Relaxed crystal structures

K2Pb(SO4)2 (R-3m), relaxed in PBE:
{"group": "R-3m", "cell": {"a": 5.603, "c": 21.339}, "sites": [["K", "6c", 0, 0, 0.2039], ["Pb", "3a", 0, 0, 0], ["S", "6c", 0, 0, 0.4009], ["O", "6c", 0, 0, 0.3313], ["O", "18h", 0.146, 0.854, 0.575]]}

BaMg(SO4)2 (C2/m), relaxed in PBE:
{"group": "C2/m", "cell": {"a": 8.566, "b": 5.249, "c": 7.846, "beta": 93.77}, "sites": [["Ba", "2c", 0, 0, 0.5], ["Mg", "2a", 0, 0, 0], ["S", "4i", 0.3623, 0, 0.2155], ["O", "4i", 0.2279, 0, 0.09], ["O", "4i", 0.3145, 0, 0.3965], ["O", "8j", 0.4609, 0.2328, 0.1939]]}

SrMg(SO4)2 (C2/m), relaxed in PBE:
{"group": "C2/m", "cell": {"a": 8.349, "b": 5.251, "c": 7.51, "beta": 93.03}, "sites": [["Sr", "2c", 0, 0, 0.5], ["Mg", "2a", 0, 0, 0], ["S", "4i", 0.3618, 0, 0.2238], ["O", "4i", 0.2344, 0, 0.0819], ["O", "4i", 0.3, 0, 0.4071], ["O", "8j", 0.4648, 0.2334, 0.2078]]}
